Relaxed structures from a DFT study of the reaction O-SiH3* + H2O2 → O-SiH2(OOH)* + H2 (co-reactant's ligand exchange; following O-H* + SiH3(NiPr2) → O-SiH3* + HNiPr2; the grafted Si is bonded to one O of the surface) on α-cristobalite SiO2(101) with 4.9 single silanols per nm²

They can include metastable forms and reference structures, such as a clean host or a free molecule. Learned potentials proposed many of the starting structures, and made any amorphous part.

A slab (H20O66Si33), relaxed in r2SCAN+rVV10 with the first 40 atoms held:
119
Lattice="12.8567 0 0 -2.0524 12.6918 0 0 0 25" pbc="T T F"
H 7.08 2.814 6
H 3.353 5.987 6
H -0.375 9.16 6
H 8.755 12.333 6
H 1.73 0.184 6.474
H 10.859 3.357 6.474
H 7.132 6.53 6.474
H 3.405 9.703 6.474
O 5.86 1.102 7.332
O 2.133 4.275 7.332
O 11.262 7.448 7.332
O 7.535 10.621 7.332
Si 6.589 2.542 7.355
Si 2.862 5.715 7.355
Si -0.866 8.888 7.355
Si 8.264 12.061 7.355
Si 2.254 0.295 7.843
O 9.267 0.518 7.774
Si 11.383 3.467 7.843
O 5.539 3.691 7.774
Si 7.656 6.64 7.843
O 1.812 6.864 7.774
Si 3.929 9.813 7.843
O 10.941 10.037 7.774
O 0 2.816 7.898
O 9.129 5.989 7.898
O 5.402 9.162 7.898
O 1.675 12.335 7.898
Si 5.232 0.017 8.345
O 2.383 1.84 8.29
Si 1.505 3.19 8.345
O 11.512 5.013 8.29
Si 10.634 6.363 8.345
O 7.785 8.186 8.29
Si 6.907 9.536 8.345
O 4.058 11.358 8.29
O 7.806 2.577 8.414
O 4.078 5.75 8.414
O 0.351 8.923 8.414
O 9.481 12.096 8.414
Si 10.776 11.238 8.848
Si 9.108 1.72 8.851
O 10.409 2.677 8.863
Si 5.378 4.893 8.853
O 6.681 5.848 8.864
Si 1.65 8.065 8.854
O 2.952 9.021 8.864
O -0.773 12.187 8.867
O 5.236 0.64 9.832
O 1.541 3.83 9.823
O 10.672 7.006 9.821
O 6.912 10.18 9.826
O 10.532 10.661 10.336
O 8.936 1.15 10.352
O 5.2 4.322 10.357
O 1.459 7.493 10.354
O 0.164 2.109 11.239
O 9.233 5.312 11.212
O 5.501 8.489 11.243
Si 4.616 0.402 11.301
Si 0.899 3.551 11.272
Si 10.01 6.733 11.261
Si 6.276 9.913 11.281
O 1.803 11.664 11.322
O -0.151 4.728 11.619
O 8.981 7.924 11.606
O 3.59 1.596 11.651
O 5.251 11.099 11.674
Si 9.449 1.35 11.877
Si 5.698 4.519 11.885
Si 1.94 7.67 11.892
Si 11.062 10.819 11.855
O -0.323 10.172 11.98
O 10.923 0.74 12.096
O 7.172 3.907 12.126
O 3.42 7.068 12.106
O 9.557 2.913 12.272
O 5.796 6.078 12.287
O 2.044 9.227 12.313
O -1.636 12.371 12.277
O 5.823 0.46 12.377
Si 12.473 1.079 12.372
O 2.066 3.598 12.39
Si 8.721 4.288 12.366
O 11.172 6.74 12.384
Si 4.959 7.457 12.377
O 7.457 9.927 12.384
Si 1.188 10.593 12.368
O 8.415 0.555 12.825
Si 3.373 2.735 12.789
O 4.69 3.69 12.847
Si -0.374 5.866 12.753
O 0.904 6.855 12.83
Si 8.76 9.047 12.755
O 10.045 10.029 12.835
Si 5.078 12.278 12.773
O -0.168 1.765 13.834
O 8.93 5.002 13.817
O 5.137 8.158 13.837
O 1.277 11.246 13.839
H 0.711 1.672 14.225
O 3.056 2.089 14.234
H 6.03 2.353 14.178
H 9.816 4.926 14.197
O -0.73 5.163 14.177
H 6.033 8.156 14.201
O 8.411 8.325 14.17
H 8.728 7.423 14.297
H 4.754 10.689 14.324
O 4.81 11.648 14.253
H -0.346 4.298 14.354
H 3.8 1.668 14.719
O 6.39 1.948 14.984
H 5.677 0.203 15.124
H -0.704 12.061 15.236
Si 0.538 11.255 15.306
O 5.308 1.07 15.387
H 0.206 9.869 15.712
H 1.479 11.862 16.272

A slab (H20O66Si33), relaxed in r2SCAN+rVV10 with the first 40 atoms held:
119
Lattice="12.8567 0 0 -2.0524 12.6918 0 0 0 25" pbc="T T F"
H 7.08 2.814 6
H 3.353 5.987 6
H -0.375 9.16 6
H 8.755 12.333 6
H 1.73 0.184 6.474
H 10.859 3.357 6.474
H 7.132 6.53 6.474
H 3.405 9.703 6.474
O 5.86 1.102 7.332
O 2.133 4.275 7.332
O 11.262 7.448 7.332
O 7.535 10.621 7.332
Si 6.589 2.542 7.355
Si 2.862 5.715 7.355
Si -0.866 8.888 7.355
Si 8.264 12.061 7.355
Si 2.254 0.295 7.843
O 9.267 0.518 7.774
Si 11.383 3.467 7.843
O 5.539 3.691 7.774
Si 7.656 6.64 7.843
O 1.812 6.864 7.774
Si 3.929 9.813 7.843
O 10.941 10.037 7.774
O 0 2.816 7.898
O 9.129 5.989 7.898
O 5.402 9.162 7.898
O 1.675 12.335 7.898
Si 5.232 0.017 8.345
O 2.383 1.84 8.29
Si 1.505 3.19 8.345
O 11.512 5.013 8.29
Si 10.634 6.363 8.345
O 7.785 8.186 8.29
Si 6.907 9.536 8.345
O 4.058 11.358 8.29
O 7.806 2.577 8.414
O 4.078 5.75 8.414
O 0.351 8.923 8.414
O 9.481 12.096 8.414
Si 5.372 4.891 8.846
Si 10.776 11.239 8.849
Si 9.106 1.72 8.856
O 10.408 2.676 8.862
O 6.681 5.84 8.866
Si 1.654 8.066 8.851
O 2.952 9.024 8.864
O -0.773 12.188 8.865
O 5.255 0.637 9.838
O 1.564 3.831 9.82
O 6.941 10.185 9.817
O 10.65 6.956 9.853
O 5.109 4.31 10.326
O 10.546 10.676 10.345
O 8.935 1.158 10.36
O 1.484 7.493 10.354
O 0.13 2.119 11.196
O 5.547 8.469 11.219
Si 4.632 0.382 11.302
Si 0.903 3.539 11.251
Si 10.029 6.72 11.326
Si 6.297 9.904 11.263
O 1.787 11.661 11.279
O 9.237 5.316 11.356
O -0.13 4.735 11.589
O 5.255 11.084 11.621
O 3.612 1.582 11.668
O 9.048 7.947 11.69
Si 5.678 4.48 11.83
Si 9.419 1.347 11.896
O 7.131 3.796 11.909
Si 1.994 7.681 11.88
Si 11.082 10.853 11.86
O -0.309 10.193 11.989
O 10.905 0.746 12.111
O 3.471 7.082 12.105
O 5.841 6.038 12.223
Si 12.453 1.102 12.349
O 9.515 2.9 12.327
O 2.072 9.237 12.303
O -1.625 12.412 12.272
O 5.799 0.385 12.42
O 2.045 3.558 12.393
Si 8.606 4.24 12.4
O 11.217 6.704 12.439
Si 5.028 7.425 12.352
O 7.467 9.934 12.374
Si 1.208 10.598 12.352
Si -0.295 5.862 12.733
O 8.39 0.524 12.828
Si 3.384 2.738 12.778
O 4.655 3.729 12.836
O 0.96 6.866 12.823
Si 8.784 9.103 12.799
Si 5.072 12.211 12.774
O 10.066 10.093 12.858
O -0.173 1.835 13.795
O 5.256 8.1 13.818
O 1.302 11.265 13.813
O 8.454 4.831 13.883
H 0.718 1.751 14.163
O 3.03 2.105 14.236
H -0.338 4.127 14.151
O -0.462 5.088 14.175
H 6.154 8.043 14.175
O 8.413 8.485 14.246
O 4.836 11.508 14.215
H 5.016 10.564 14.282
H 9.153 5.206 14.444
H 3.689 1.555 14.671
H 9.099 7.998 14.739
H 11.163 5.524 15.2
Si 1.721 11.228 15.389
O 10.487 7.251 15.578
O 10.332 5.812 15.66
H 2.663 10.126 15.675
H 2.333 12.536 15.737
H 0.491 11.056 16.2
H 10.583 7.475 16.514

A slab (H20O66Si33), relaxed in r2SCAN+rVV10 with the first 40 atoms held:
119
Lattice="12.8567 0 0 -2.0524 12.6918 0 0 0 25" pbc="T T F"
H 7.08 2.814 6
H 3.353 5.987 6
H -0.375 9.16 6
H 8.755 12.333 6
H 1.73 0.184 6.474
H 10.859 3.357 6.474
H 7.132 6.53 6.474
H 3.405 9.703 6.474
O 5.86 1.102 7.332
O 2.133 4.275 7.332
O 11.262 7.448 7.332
O 7.535 10.621 7.332
Si 6.589 2.542 7.355
Si 2.862 5.715 7.355
Si -0.866 8.888 7.355
Si 8.264 12.061 7.355
Si 2.254 0.295 7.843
O 9.267 0.518 7.774
Si 11.383 3.467 7.843
O 5.539 3.691 7.774
Si 7.656 6.64 7.843
O 1.812 6.864 7.774
Si 3.929 9.813 7.843
O 10.941 10.037 7.774
O 0 2.816 7.898
O 9.129 5.989 7.898
O 5.402 9.162 7.898
O 1.675 12.335 7.898
Si 5.232 0.017 8.345
O 2.383 1.84 8.29
Si 1.505 3.19 8.345
O 11.512 5.013 8.29
Si 10.634 6.363 8.345
O 7.785 8.186 8.29
Si 6.907 9.536 8.345
O 4.058 11.358 8.29
O 7.806 2.577 8.414
O 4.078 5.75 8.414
O 0.351 8.923 8.414
O 9.481 12.096 8.414
Si 10.775 11.238 8.848
Si 9.108 1.72 8.852
O 10.408 2.677 8.863
Si 5.379 4.893 8.854
O 6.68 5.848 8.864
Si 1.65 8.065 8.854
O 2.952 9.021 8.864
O -0.773 12.187 8.867
O 5.238 0.642 9.831
O 1.536 3.831 9.823
O 10.671 7.008 9.82
O 6.916 10.18 9.826
O 10.53 10.659 10.334
O 8.94 1.148 10.352
O 5.201 4.323 10.358
O 1.458 7.493 10.354
O 9.238 5.311 11.212
O 5.506 8.49 11.245
Si 4.618 0.406 11.3
O 0.167 2.112 11.251
Si 0.899 3.557 11.275
Si 10.011 6.735 11.26
Si 6.28 9.913 11.281
O 1.805 11.669 11.323
O -0.15 4.734 11.627
O 8.979 7.924 11.606
O 3.593 1.602 11.651
O 5.255 11.1 11.668
Si 11.065 10.816 11.85
Si 9.453 1.347 11.878
Si 5.702 4.518 11.887
Si 1.944 7.673 11.889
O -0.318 10.167 11.967
O 10.928 0.737 12.101
O 7.176 3.908 12.123
O 3.423 7.07 12.103
O 9.56 2.91 12.269
O 5.799 6.078 12.29
O 2.05 9.23 12.309
O -1.63 12.367 12.273
O 5.827 0.463 12.375
Si 12.478 1.075 12.379
O 2.072 3.611 12.387
Si 8.726 4.286 12.364
O 11.173 6.748 12.383
Si 4.962 7.457 12.377
O 7.46 9.929 12.386
Si 1.189 10.594 12.364
O 8.416 0.554 12.827
Si 3.373 2.741 12.789
Si -0.372 5.877 12.755
O 0.908 6.862 12.831
Si 8.763 9.047 12.755
O 10.051 10.027 12.834
Si 5.079 12.277 12.77
O 4.693 3.691 12.85
O -0.16 1.745 13.846
O 8.937 4.996 13.816
O 5.138 8.158 13.838
O 1.267 11.247 13.835
H 0.726 1.665 14.225
O 3.042 2.097 14.23
H 5.97 2.304 14.241
H 9.825 4.923 14.193
O -0.736 5.187 14.184
H 6.03 8.143 14.209
O 8.415 8.328 14.171
O 4.799 11.64 14.244
H 8.743 7.432 14.307
H 4.788 10.68 14.322
H -0.309 4.352 14.402
H 3.76 1.621 14.703
H 5.634 0.123 15.097
O 6.298 1.893 15.058
Si 0.578 11.136 15.324
O 5.229 0.968 15.382
H -0.022 9.793 15.503
H -0.472 12.172 15.455
H 1.64 11.366 16.327

A slab (H20O66Si33), relaxed in r2SCAN+rVV10 with the first 40 atoms held:
119
Lattice="12.8567 0 0 -2.0524 12.6918 0 0 0 25" pbc="T T F"
H 7.08 2.814 6
H 3.353 5.987 6
H -0.375 9.16 6
H 8.755 12.333 6
H 1.73 0.184 6.474
H 10.859 3.357 6.474
H 7.132 6.53 6.474
H 3.405 9.703 6.474
O 5.86 1.102 7.332
O 2.133 4.275 7.332
O 11.262 7.448 7.332
O 7.535 10.621 7.332
Si 6.589 2.542 7.355
Si 2.862 5.715 7.355
Si -0.866 8.888 7.355
Si 8.264 12.061 7.355
Si 2.254 0.294 7.843
O 9.266 0.518 7.774
Si 11.383 3.467 7.843
O 5.539 3.691 7.774
Si 7.656 6.64 7.843
O 1.812 6.864 7.774
Si 3.929 9.813 7.843
O 10.942 10.037 7.774
O 0 2.816 7.898
O 9.129 5.989 7.898
O 5.402 9.162 7.898
O 1.675 12.335 7.898
Si 5.232 0.017 8.345
O 2.383 1.84 8.29
Si 1.505 3.19 8.345
O 11.512 5.013 8.29
Si 10.634 6.363 8.345
O 7.785 8.186 8.29
Si 6.907 9.536 8.345
O 4.058 11.358 8.29
O 7.806 2.577 8.414
O 4.078 5.75 8.414
O 0.351 8.923 8.414
O 9.48 12.096 8.414
Si 5.371 4.891 8.847
Si 10.776 11.239 8.85
Si 9.106 1.72 8.856
O 10.409 2.676 8.862
O 6.681 5.84 8.866
Si 1.653 8.066 8.851
O 2.953 9.024 8.864
O -0.773 12.188 8.865
O 5.256 0.636 9.838
O 1.566 3.83 9.82
O 6.942 10.187 9.816
O 10.65 6.956 9.853
O 5.107 4.312 10.327
O 10.546 10.676 10.345
O 8.934 1.158 10.36
O 1.483 7.494 10.353
O 0.134 2.117 11.198
O 5.552 8.467 11.217
Si 4.635 0.382 11.303
Si 0.906 3.538 11.252
Si 10.033 6.719 11.328
Si 6.3 9.903 11.263
O 1.79 11.661 11.282
O 9.244 5.313 11.358
O -0.126 4.733 11.591
O 5.256 11.079 11.623
O 3.616 1.581 11.669
O 9.049 7.942 11.694
Si 5.68 4.48 11.829
Si 9.421 1.345 11.896
O 7.134 3.796 11.903
Si 1.996 7.68 11.879
Si 11.084 10.852 11.86
O -0.307 10.191 11.987
O 10.907 0.744 12.107
O 3.474 7.081 12.098
O 5.844 6.037 12.225
Si 12.455 1.1 12.348
O 9.516 2.897 12.331
Si 5.03 7.424 12.35
O 2.074 9.236 12.304
O -1.623 12.409 12.274
O 5.804 0.385 12.42
O 2.049 3.558 12.394
Si 8.607 4.237 12.399
O 11.222 6.705 12.439
O 7.471 9.934 12.372
Si 1.211 10.597 12.352
Si -0.292 5.861 12.734
O 8.394 0.519 12.828
Si 3.388 2.738 12.779
O 4.66 3.728 12.837
O 0.965 6.864 12.823
Si 8.787 9.101 12.8
Si 5.075 12.209 12.775
O 10.069 10.089 12.857
O -0.174 1.831 13.796
O 5.251 8.102 13.815
O 1.303 11.261 13.815
O 8.45 4.83 13.882
H 0.713 1.739 14.17
O 3.036 2.105 14.238
H -0.327 4.128 14.153
O -0.46 5.087 14.176
H 6.148 8.047 14.174
O 8.413 8.486 14.248
O 4.84 11.508 14.217
H 5.007 10.561 14.281
H 9.15 5.195 14.449
H 3.697 1.558 14.673
H 9.094 7.995 14.741
H 11.163 5.512 15.208
Si 1.724 11.189 15.39
O 10.485 7.237 15.585
H 2.684 10.094 15.645
O 10.331 5.798 15.667
H 2.316 12.496 15.771
H 0.5 10.974 16.199
H 10.594 7.46 16.519

A slab (H18O64Si33), relaxed in r2SCAN+rVV10 with the first 40 atoms held:
115
Lattice="12.8567 0 0 -2.0524 12.6918 0 0 0 25" pbc="T T F"
H 7.08 2.814 6
H 3.353 5.987 6
H -0.375 9.16 6
H 8.755 12.333 6
H 1.73 0.184 6.474
H 10.859 3.357 6.474
H 7.132 6.53 6.474
H 3.405 9.703 6.474
O 5.86 1.102 7.332
O 2.133 4.275 7.332
O 11.262 7.448 7.332
O 7.535 10.621 7.332
Si 6.589 2.542 7.355
Si 2.862 5.715 7.355
Si -0.866 8.888 7.355
Si 8.264 12.061 7.355
Si 2.254 0.294 7.843
O 9.266 0.518 7.774
Si 11.383 3.467 7.843
O 5.539 3.691 7.774
Si 7.656 6.64 7.843
O 1.812 6.864 7.774
Si 3.929 9.813 7.843
O 10.942 10.037 7.774
O 0 2.816 7.898
O 9.129 5.989 7.898
O 5.402 9.162 7.898
O 1.675 12.335 7.898
Si 5.232 0.017 8.345
O 2.383 1.84 8.29
Si 1.505 3.19 8.345
O 11.512 5.013 8.29
Si 10.634 6.363 8.345
O 7.785 8.186 8.29
Si 6.907 9.536 8.345
O 4.058 11.358 8.29
O 7.806 2.577 8.414
O 4.078 5.75 8.414
O 0.351 8.923 8.414
O 9.48 12.096 8.414
Si 9.108 1.72 8.85
Si 10.778 11.239 8.846
O 10.408 2.676 8.863
Si 5.377 4.893 8.854
O 6.68 5.848 8.864
Si 1.647 8.064 8.85
O 2.953 9.017 8.866
O -0.773 12.19 8.865
O 5.259 0.626 9.845
O 1.545 3.836 9.82
O 10.647 7.009 9.823
O 6.942 10.158 9.832
O 8.939 1.135 10.346
O 1.418 7.489 10.342
O 10.553 10.663 10.335
O 5.187 4.327 10.355
O 0.144 2.118 11.214
Si 4.638 0.357 11.31
Si 0.895 3.551 11.263
O 9.244 5.336 11.264
Si 10.016 6.758 11.285
O 5.492 8.505 11.275
Si 6.304 9.906 11.288
O 1.81 11.627 11.282
O -0.144 4.728 11.625
O 5.293 11.122 11.625
O 3.622 1.557 11.682
O 8.998 7.953 11.658
Si 11.095 10.839 11.846
Si 9.459 1.352 11.864
Si 5.701 4.514 11.881
Si 1.948 7.637 11.862
O 3.425 7.008 11.991
O -0.302 10.164 11.982
O 10.928 0.723 12.092
O 7.172 3.886 12.073
O 9.571 2.914 12.237
O -1.591 12.397 12.246
Si 12.477 1.081 12.35
O 5.807 6.071 12.299
O 2.075 9.192 12.302
Si 1.219 10.56 12.346
O 5.802 0.355 12.437
O 2.063 3.562 12.381
Si 8.709 4.276 12.372
O 11.208 6.764 12.377
Si 4.94 7.43 12.361
O 7.463 9.915 12.412
O 8.42 0.576 12.832
Si 3.391 2.733 12.773
O 4.672 3.712 12.839
Si -0.361 5.87 12.757
O 0.935 6.836 12.836
Si 8.806 9.09 12.803
O 10.066 10.099 12.839
Si 5.115 12.249 12.773
O -0.174 1.764 13.817
O 1.34 11.228 13.805
O 8.836 4.905 13.86
O 5.114 8.026 13.861
H 4.829 8.929 14.036
H 0.718 1.715 14.184
O 3.023 2.111 14.234
H 9.725 5.073 14.198
O -0.717 5.171 14.182
O 4.95 11.521 14.223
H -0.395 4.276 14.329
O 8.687 8.465 14.287
H 7.997 7.814 14.443
H 3.688 1.605 14.708
H 5.693 11.601 14.825
Si 0.867 11.381 15.358
H -0.583 11.679 15.42
H 1.624 12.515 15.946
H 1.172 10.15 16.121

A slab (H18O66Si33), relaxed in r2SCAN+rVV10 with the first 40 atoms held:
117
Lattice="12.8567 0 0 -2.0524 12.6918 0 0 0 25" pbc="T T F"
H 7.08 2.814 6
H 3.353 5.987 6
H -0.375 9.16 6
H 8.755 12.333 6
H 1.73 0.184 6.474
H 10.859 3.357 6.474
H 7.132 6.53 6.474
H 3.405 9.703 6.474
O 5.86 1.102 7.332
O 2.133 4.275 7.332
O 11.262 7.448 7.332
O 7.535 10.621 7.332
Si 6.589 2.542 7.355
Si 2.862 5.715 7.355
Si -0.866 8.888 7.355
Si 8.264 12.061 7.355
Si 2.254 0.295 7.843
O 9.267 0.518 7.774
Si 11.383 3.467 7.843
O 5.539 3.691 7.774
Si 7.656 6.64 7.843
O 1.812 6.864 7.774
Si 3.929 9.813 7.843
O 10.941 10.037 7.774
O 0 2.816 7.898
O 9.129 5.989 7.898
O 5.402 9.162 7.898
O 1.675 12.335 7.898
Si 5.232 0.017 8.345
O 2.383 1.84 8.29
Si 1.505 3.19 8.345
O 11.512 5.013 8.29
Si 10.634 6.363 8.345
O 7.785 8.186 8.29
Si 6.907 9.536 8.345
O 4.058 11.358 8.29
O 7.806 2.577 8.414
O 4.078 5.75 8.414
O 0.351 8.923 8.414
O 9.481 12.096 8.414
Si 10.776 11.238 8.849
Si 9.108 1.72 8.852
O 10.409 2.677 8.863
Si 5.379 4.894 8.854
O 6.681 5.849 8.863
Si 1.65 8.063 8.852
O 2.95 9.022 8.864
O -0.772 12.187 8.867
O 1.534 3.838 9.817
O 10.673 7.014 9.817
O 6.936 10.186 9.819
O 5.216 0.614 9.851
O 1.461 7.467 10.341
O 10.531 10.668 10.339
O 8.937 1.153 10.356
O 5.202 4.331 10.358
O 0.163 2.117 11.238
O 9.237 5.326 11.211
O 5.469 8.523 11.212
Si 4.608 0.417 11.335
Si 0.887 3.567 11.264
Si 10.009 6.749 11.257
Si 6.272 9.928 11.261
O 1.752 11.705 11.403
O -0.172 4.738 11.605
O 8.978 7.941 11.597
O 5.263 11.137 11.616
O 3.621 1.642 11.696
Si 9.443 1.364 11.882
Si 5.701 4.556 11.885
Si 1.944 7.658 11.875
Si 11.05 10.828 11.861
O -0.342 10.167 11.997
O 10.917 0.754 12.11
O 7.17 3.934 12.12
O 3.426 7.067 12.105
O 9.549 2.927 12.27
O 5.828 6.125 12.254
O 2.046 9.223 12.254
O -1.643 12.381 12.283
O 5.812 0.443 12.418
Si 12.469 1.093 12.376
O 2.054 3.637 12.375
Si 8.716 4.305 12.364
O 11.171 6.763 12.381
Si 4.961 7.483 12.355
O 7.433 9.926 12.386
Si 1.17 10.566 12.394
Si -0.381 5.876 12.743
O 8.403 0.576 12.834
Si 3.378 2.81 12.801
O 0.906 6.854 12.821
Si 8.745 9.055 12.751
O 10.019 10.05 12.838
Si 5.085 12.272 12.756
O 4.657 3.797 12.854
O -0.17 1.786 13.834
O 8.937 5.016 13.815
O 5.154 8.199 13.808
O 1.267 11.071 13.917
H 0.728 1.756 14.193
H 9.835 4.961 14.172
O -0.744 5.173 14.165
H 6.045 8.154 14.181
O 8.397 8.324 14.162
H 4.9 10.597 14.236
O 4.861 11.561 14.209
O 2.993 2.213 14.252
H -0.362 4.306 14.343
H 8.716 7.422 14.285
H 3.614 1.694 14.79
H -0.473 12.412 15.202
Si 0.803 11.679 15.346
H 3.627 12.125 15.436
O 3.931 0.182 15.788
O 3.07 12.153 16.243
H 0.762 10.615 16.357

A slab (H18O66Si33), relaxed in r2SCAN+rVV10 with the first 40 atoms held:
117
Lattice="12.8567 0 0 -2.0524 12.6918 0 0 0 25" pbc="T T F"
H 7.08 2.814 6
H 3.353 5.987 6
H -0.375 9.16 6
H 8.755 12.333 6
H 1.73 0.184 6.474
H 10.859 3.357 6.474
H 7.132 6.53 6.474
H 3.405 9.703 6.474
O 5.86 1.102 7.332
O 2.133 4.275 7.332
O 11.262 7.448 7.332
O 7.535 10.621 7.332
Si 6.589 2.542 7.355
Si 2.862 5.715 7.355
Si -0.866 8.888 7.355
Si 8.264 12.061 7.355
Si 2.254 0.295 7.843
O 9.267 0.518 7.774
Si 11.383 3.467 7.843
O 5.539 3.691 7.774
Si 7.656 6.64 7.843
O 1.812 6.864 7.774
Si 3.929 9.813 7.843
O 10.941 10.037 7.774
O 0 2.816 7.898
O 9.129 5.989 7.898
O 5.402 9.162 7.898
O 1.675 12.335 7.898
Si 5.232 0.017 8.345
O 2.383 1.84 8.29
Si 1.505 3.19 8.345
O 11.512 5.013 8.29
Si 10.634 6.363 8.345
O 7.785 8.186 8.29
Si 6.907 9.536 8.345
O 4.058 11.358 8.29
O 7.806 2.577 8.414
O 4.078 5.75 8.414
O 0.351 8.923 8.414
O 9.481 12.096 8.414
Si 9.109 1.721 8.848
Si 5.379 4.893 8.85
Si 10.775 11.237 8.85
O 10.408 2.679 8.861
O 6.679 5.85 8.863
Si 1.649 8.063 8.85
O 2.951 9.02 8.866
O -0.773 12.186 8.866
O 1.537 3.829 9.824
O 10.676 7.019 9.815
O 6.904 10.174 9.828
O 5.251 0.614 9.85
O 8.944 1.151 10.345
O 5.199 4.313 10.347
O 1.452 7.465 10.339
O 10.526 10.667 10.34
O 0.14 2.117 11.235
O 9.205 5.351 11.193
Si 9.999 6.761 11.249
Si 4.614 0.391 11.317
Si 0.882 3.557 11.267
O 5.456 8.551 11.29
Si 6.263 9.961 11.292
O 1.729 11.692 11.318
O 3.625 1.628 11.648
O -0.161 4.741 11.611
O 8.98 7.961 11.587
O 5.274 11.177 11.66
Si 9.437 1.388 11.87
Si 5.699 4.537 11.871
Si 1.925 7.662 11.874
Si 11.045 10.829 11.862
O -0.347 10.166 11.989
O 10.9 0.754 12.12
O 7.169 3.923 12.114
O 3.402 7.051 12.107
O 9.577 2.959 12.224
O 5.813 6.11 12.225
O 2.044 9.231 12.24
Si 8.714 4.315 12.344
Si 1.168 10.578 12.345
O -1.652 12.383 12.277
Si 12.453 1.09 12.374
O 2.045 3.596 12.392
O 11.155 6.752 12.379
Si 4.938 7.455 12.36
O 7.444 9.945 12.392
O 5.755 0.379 12.462
Si -0.391 5.878 12.745
O 8.365 0.666 12.82
Si 3.385 2.775 12.766
O 4.652 3.774 12.84
O 0.885 6.869 12.825
Si 8.746 9.063 12.754
O 10.026 10.05 12.847
Si 5.092 12.301 12.826
O -0.175 1.781 13.833
O 8.931 5.02 13.8
O 1.267 11.182 13.841
O 5.066 8.067 13.874
H 0.723 1.735 14.186
O 3.039 2.125 14.219
H 9.828 4.967 14.158
O -0.749 5.169 14.166
H 5.954 8.251 14.21
O 8.394 8.318 14.155
H -0.384 4.292 14.328
H 8.694 7.407 14.262
O 5.078 11.692 14.308
H 4.425 11.053 14.635
H 3.704 1.583 14.651
H 3.638 8.539 14.824
O 2.819 8.792 15.305
Si 1.672 11 15.4
O 3.125 10.204 15.581
H 1.993 12.338 15.946
H 0.608 10.296 16.131

A slab (H18O66Si33), relaxed in r2SCAN+rVV10 with the first 40 atoms held:
117
Lattice="12.8567 0 0 -2.0524 12.6918 0 0 0 25" pbc="T T F"
H 7.08 2.814 6
H 3.353 5.987 6
H -0.375 9.16 6
H 8.755 12.333 6
H 1.73 0.184 6.474
H 10.859 3.357 6.474
H 7.132 6.53 6.474
H 3.405 9.703 6.474
O 5.86 1.102 7.332
O 2.133 4.275 7.332
O 11.262 7.448 7.332
O 7.535 10.621 7.332
Si 6.589 2.542 7.355
Si 2.862 5.715 7.355
Si -0.866 8.888 7.355
Si 8.264 12.061 7.355
Si 2.254 0.295 7.843
O 9.267 0.518 7.774
Si 11.383 3.467 7.843
O 5.539 3.691 7.774
Si 7.656 6.64 7.843
O 1.812 6.864 7.774
Si 3.929 9.813 7.843
O 10.941 10.037 7.774
O 0 2.816 7.898
O 9.129 5.989 7.898
O 5.402 9.162 7.898
O 1.675 12.335 7.898
Si 5.232 0.017 8.345
O 2.383 1.84 8.29
Si 1.505 3.19 8.345
O 11.512 5.013 8.29
Si 10.634 6.363 8.345
O 7.785 8.186 8.29
Si 6.907 9.536 8.345
O 4.058 11.358 8.29
O 7.806 2.577 8.414
O 4.078 5.75 8.414
O 0.351 8.923 8.414
O 9.481 12.096 8.414
Si 10.773 11.237 8.847
Si 9.109 1.72 8.851
O 10.408 2.678 8.863
Si 5.378 4.893 8.855
O 6.68 5.849 8.863
Si 1.65 8.064 8.853
O 2.951 9.023 8.865
O -0.772 12.184 8.867
O 5.233 0.614 9.846
O 1.539 3.832 9.822
O 10.675 7.012 9.818
O 6.925 10.185 9.822
O 10.505 10.661 10.33
O 8.945 1.152 10.355
O 5.2 4.329 10.359
O 1.465 7.487 10.352
O 0.162 2.116 11.242
O 9.231 5.323 11.205
O 5.479 8.515 11.227
Si 4.614 0.421 11.324
Si 0.895 3.561 11.271
Si 10.008 6.743 11.255
Si 6.278 9.922 11.271
O 1.759 11.708 11.394
O -0.157 4.74 11.61
O 8.977 7.934 11.596
O 5.266 11.124 11.649
O 3.626 1.65 11.652
Si 11.046 10.818 11.844
Si 9.454 1.368 11.88
Si 5.693 4.544 11.889
Si 1.941 7.673 11.888
O -0.343 10.155 11.929
O 10.924 0.757 12.12
O 7.166 3.927 12.119
O 3.423 7.084 12.123
O 9.554 2.931 12.267
O 5.816 6.112 12.264
O 2.036 9.236 12.296
O -1.64 12.368 12.261
O 5.821 0.452 12.405
Si 12.482 1.083 12.378
O 2.054 3.619 12.394
Si 8.712 4.304 12.36
O 11.168 6.753 12.382
Si 4.965 7.477 12.369
O 7.446 9.927 12.387
Si 1.146 10.58 12.374
Si -0.378 5.876 12.746
O 8.411 0.583 12.832
Si 3.379 2.779 12.797
O 0.901 6.865 12.829
Si 8.754 9.048 12.751
O 10.034 10.035 12.835
Si 5.09 12.286 12.759
O 4.652 3.777 12.855
O -0.137 1.754 13.841
O 8.933 5.018 13.811
O 5.168 8.185 13.826
O 1.134 11.14 13.891
H 0.766 1.712 14.187
O 3.025 2.111 14.223
H 9.829 4.957 14.169
O -0.737 5.175 14.171
H 6.064 8.146 14.186
O 8.402 8.317 14.162
O 4.852 11.629 14.239
H 8.718 7.414 14.282
H 4.917 10.67 14.319
H -0.337 4.32 14.361
H 3.676 1.523 14.648
H 3.592 12.566 15.212
H 2.816 9.911 15.303
O 4.849 0.401 15.445
Si 1.625 10.785 15.399
H 0.555 10.2 16.228
O 1.976 12.182 16.231
